Relaxed structures: Im-3m V(110) on R-3m LiPb(01-12)

8 cells of V(110) on 3 of LiPb(01-12), with [001] along [2-201]; the film is strained by +2.4% and +2.2% in the plane and −3.6% along its normal. The learned potential PET-MAD placed the film on the substrate, for up to three pairs of terminations. DFT then relaxed up to 6 Å on each side of the interface, with the rest of the substrate held and the rest of the film rigid, and the same atoms of each slab alone.

The interface (Li15Pb15V48), relaxed in r2SCAN+rVV10:
78
Lattice="3.5212 4.9729 0 -7.0423 4.9729 0 0 0 35.84" pbc="T T F"
Pb -1.748 2.499 6.772
Li -7.026 4.984 6.77
Li -3.505 4.984 6.77
Li 0.016 4.984 6.77
Pb -5.269 7.472 6.772
Pb -1.748 7.472 6.772
Pb -5.265 4.987 9.216
Pb -1.744 4.987 9.216
Pb 1.777 4.986 9.216
Li -3.502 2.501 9.3
Li 0.019 2.501 9.3
Li -3.502 7.474 9.3
Pb -1.742 2.486 11.744
Li -7.023 4.973 11.744
Li -3.502 4.973 11.744
Li 0.019 4.973 11.744
Pb -5.263 7.459 11.744
Pb -1.742 7.459 11.744
Pb 1.731 4.921 14.081
Pb -1.693 5.047 14.083
Li -3.421 2.536 14.227
Li -0.061 2.462 14.228
Pb -5.263 4.984 14.216
Li -3.501 7.47 14.285
Li 0.019 4.966 16.55
Li 3.255 4.846 16.574
Li -3.216 5.091 16.575
Pb 1.578 2.366 16.727
Pb -1.742 2.482 16.696
Pb -1.537 7.572 16.726
V -0.023 1.249 19.07
V -3.47 3.712 19.071
V -0.826 3.784 19.076
V 1.816 3.86 19.113
V -4.413 6.146 19.117
V -1.788 6.076 19.113
V 0.854 6.154 19.075
V -2.605 8.758 19.115
V -1.746 2.482 21.049
V 0.907 2.491 21.049
V -0.879 7.445 21.049
V -3.508 7.455 21.039
V -2.638 4.942 21.072
V -5.269 4.968 21.056
V 0.014 4.969 21.076
V 2.666 4.995 21.072
V 0.006 1.243 23.087
V -3.499 3.722 23.088
V -0.86 3.723 23.089
V 1.777 3.729 23.082
V -4.394 6.211 23.08
V -1.749 6.21 23.082
V 0.888 6.215 23.088
V -2.62 8.7 23.08
V -1.747 2.48 25.09
V 0.893 2.48 25.09
V -5.269 4.966 25.09
V -2.628 4.966 25.09
V 0.013 4.966 25.09
V 2.654 4.966 25.09
V -3.508 7.452 25.09
V -0.867 7.452 25.09
V 0.015 1.228 27.17
V -3.507 3.715 27.17
V -0.866 3.715 27.17
V 1.775 3.715 27.17
V -4.387 6.201 27.17
V -1.746 6.201 27.17
V 0.895 6.201 27.17
V -2.626 8.688 27.17
V -1.744 2.468 29.058
V 0.897 2.468 29.058
V -5.265 4.954 29.058
V -2.625 4.954 29.058
V 0.016 4.954 29.058
V 2.657 4.954 29.058
V -3.505 7.441 29.058
V -0.864 7.44 29.058

The strained slab of Im-3m V(110) alone (V48), relaxed in r2SCAN+rVV10:
48
Lattice="3.5212 4.9729 0 -7.0423 4.9729 0 0 0 23.04" pbc="T T F"
V 0.013 1.238 6.587
V -3.509 3.724 6.587
V -0.868 3.724 6.587
V 1.773 3.724 6.587
V -4.389 6.211 6.587
V -1.748 6.211 6.587
V 0.893 6.211 6.587
V -2.628 8.697 6.587
V -1.748 2.482 8.486
V 0.893 2.482 8.486
V -5.269 4.969 8.486
V -2.629 4.969 8.486
V 0.012 4.969 8.486
V 2.653 4.969 8.486
V -3.509 7.455 8.486
V -0.868 7.455 8.486
V 0.011 1.242 10.527
V -3.51 3.728 10.527
V -0.869 3.728 10.527
V 1.772 3.728 10.527
V -4.39 6.215 10.527
V -1.749 6.214 10.527
V 0.892 6.214 10.527
V -2.63 8.701 10.527
V -1.751 2.485 12.524
V 0.89 2.485 12.524
V -5.272 4.971 12.524
V -2.631 4.971 12.524
V 0.01 4.971 12.524
V 2.651 4.971 12.524
V -3.512 7.458 12.524
V -0.871 7.458 12.524
V 0.011 1.233 14.604
V -3.51 3.72 14.604
V -0.869 3.72 14.604
V 1.772 3.72 14.604
V -4.39 6.206 14.604
V -1.749 6.206 14.604
V 0.892 6.206 14.604
V -2.63 8.693 14.604
V -1.748 2.473 16.492
V 0.893 2.473 16.492
V -5.269 4.959 16.492
V -2.628 4.959 16.492
V 0.013 4.959 16.492
V 2.654 4.959 16.492
V -3.508 7.446 16.492
V -0.867 7.446 16.492
